Relaxed surfaces of HfZrAs (I4/mmm)

Miller indices refer to the conventional cell with roughly a = 4.0 Å, c = 14.8 Å. A slab's termination, or an adsorbate's site, needn't be the most stable one. Unless it was free, the lattice is the bulk crystal's, which may come from another functional.

A (112) slab (8 As, 8 Hf and 8 Zr atoms), relaxed in r2SCAN:
24
Lattice="5.5513 0 0 0 8.0735 0 0 0 24.0093" pbc="T T F"
As 0 1.087 7.574
Zr 2.776 1.552 8.013
Hf 1.378 6.749 8.018
Hf 4.174 6.749 8.018
As 2.776 4.26 8.544
Zr 0 3.631 8.628
As 2.776 8.059 10.152
Zr 0 0.646 10.382
Hf 1.391 5.684 10.68
Hf 4.16 5.684 10.68
Zr 2.776 2.676 11.073
As 0 3.291 11.334
As 0 7.13 12.675
Zr 2.776 7.745 12.936
Hf 1.391 4.738 13.329
Hf 4.16 4.738 13.329
Zr 0 1.703 13.627
As 2.776 2.363 13.857
Zr 0 6.79 15.381
As 2.776 6.161 15.465
Zr 2.776 0.796 15.996
Hf 1.378 3.673 15.991
Hf 4.174 3.673 15.991
As 0 1.261 16.435

A (112) slab with H added as an adsorbate (16 As, 1 H, 16 Hf and 16 Zr atoms), relaxed in r2SCAN with the first 24 atoms held:
49
Lattice="5.5513 8.0735 0 -5.5513 8.0735 0 0 0 24.0093" pbc="T T F"
As 0 1.087 6.324
As 0 9.161 6.324
Hf -4.174 6.749 6.768
Hf -1.378 6.749 6.768
Hf 1.378 6.749 6.768
Hf 4.174 6.749 6.768
Zr -2.776 9.626 6.763
Zr 2.776 9.626 6.763
As -2.776 4.26 7.294
As 2.776 4.26 7.294
Zr 0 3.631 7.378
Zr 0 11.705 7.378
As -2.776 8.059 8.902
As 2.776 8.059 8.902
Zr 0 0.646 9.132
Zr 0 8.719 9.132
Hf -1.391 5.684 9.43
Hf 1.391 5.684 9.43
Hf -1.391 13.757 9.43
Hf 1.391 13.757 9.43
Zr -2.776 10.75 9.823
Zr 2.776 10.75 9.823
As 0 3.291 10.084
As 0 11.365 10.084
As 0 7.13 11.432
As 0 15.202 11.423
Zr -2.765 7.741 11.692
Zr 2.765 7.741 11.692
Hf -1.394 4.742 12.067
Hf 1.394 4.742 12.067
Hf -1.391 12.806 12.085
Hf 1.391 12.806 12.085
Zr 0 1.703 12.375
Zr 0 9.781 12.379
As -2.77 10.431 12.614
As 2.77 10.431 12.614
Zr 0 14.89 14.13
As -2.798 6.16 14.199
As 2.798 6.16 14.199
Zr 0 6.765 14.156
Hf -1.382 3.684 14.701
Hf 1.382 3.684 14.701
Zr -2.771 8.869 14.757
Zr 2.771 8.869 14.757
Hf -1.36 11.734 14.752
Hf 1.36 11.734 14.752
As 0 1.286 15.195
As 0 9.317 15.189
H 0 4.942 15.61

A (112) slab with H added as an adsorbate (16 As, 1 H, 16 Hf and 16 Zr atoms), relaxed in r2SCAN with the first 24 atoms held:
49
Lattice="5.5513 8.0735 0 -5.5513 8.0735 0 0 0 24.0093" pbc="T T F"
As 0 1.087 6.324
As 0 9.161 6.324
Hf -4.174 6.749 6.768
Hf -1.378 6.749 6.768
Hf 1.378 6.749 6.768
Hf 4.174 6.749 6.768
Zr -2.776 9.626 6.763
Zr 2.776 9.626 6.763
As -2.776 4.26 7.294
As 2.776 4.26 7.294
Zr 0 3.631 7.378
Zr 0 11.705 7.378
As -2.776 8.059 8.902
As 2.776 8.059 8.902
Zr 0 0.646 9.132
Zr 0 8.719 9.132
Hf -1.391 5.684 9.43
Hf 1.391 5.684 9.43
Hf -1.391 13.757 9.43
Hf 1.391 13.757 9.43
Zr -2.776 10.75 9.823
Zr 2.776 10.75 9.823
As 0 3.291 10.084
As 0 11.365 10.084
As 0.005 7.133 11.428
As -0.005 15.206 11.428
Zr -2.776 7.738 11.689
Zr 2.776 7.744 11.696
Hf -1.386 4.74 12.066
Hf 1.392 4.73 12.097
Hf -1.392 12.803 12.097
Hf 1.386 12.814 12.066
Zr 0.011 1.707 12.378
Zr -0.011 9.78 12.378
As -2.776 10.427 12.619
As 2.776 10.436 12.611
Zr 0.014 6.785 14.137
Zr -0.014 14.859 14.137
As -2.776 6.132 14.218
As 2.776 6.151 14.253
Hf -1.362 3.654 14.717
Hf 1.362 11.727 14.717
Hf 1.406 3.658 14.773
Zr -2.776 8.835 14.751
Zr 2.776 8.874 14.794
Hf -1.406 11.731 14.773
As 0.029 1.257 15.186
As -0.029 9.33 15.186
H 2.776 10.738 15.837
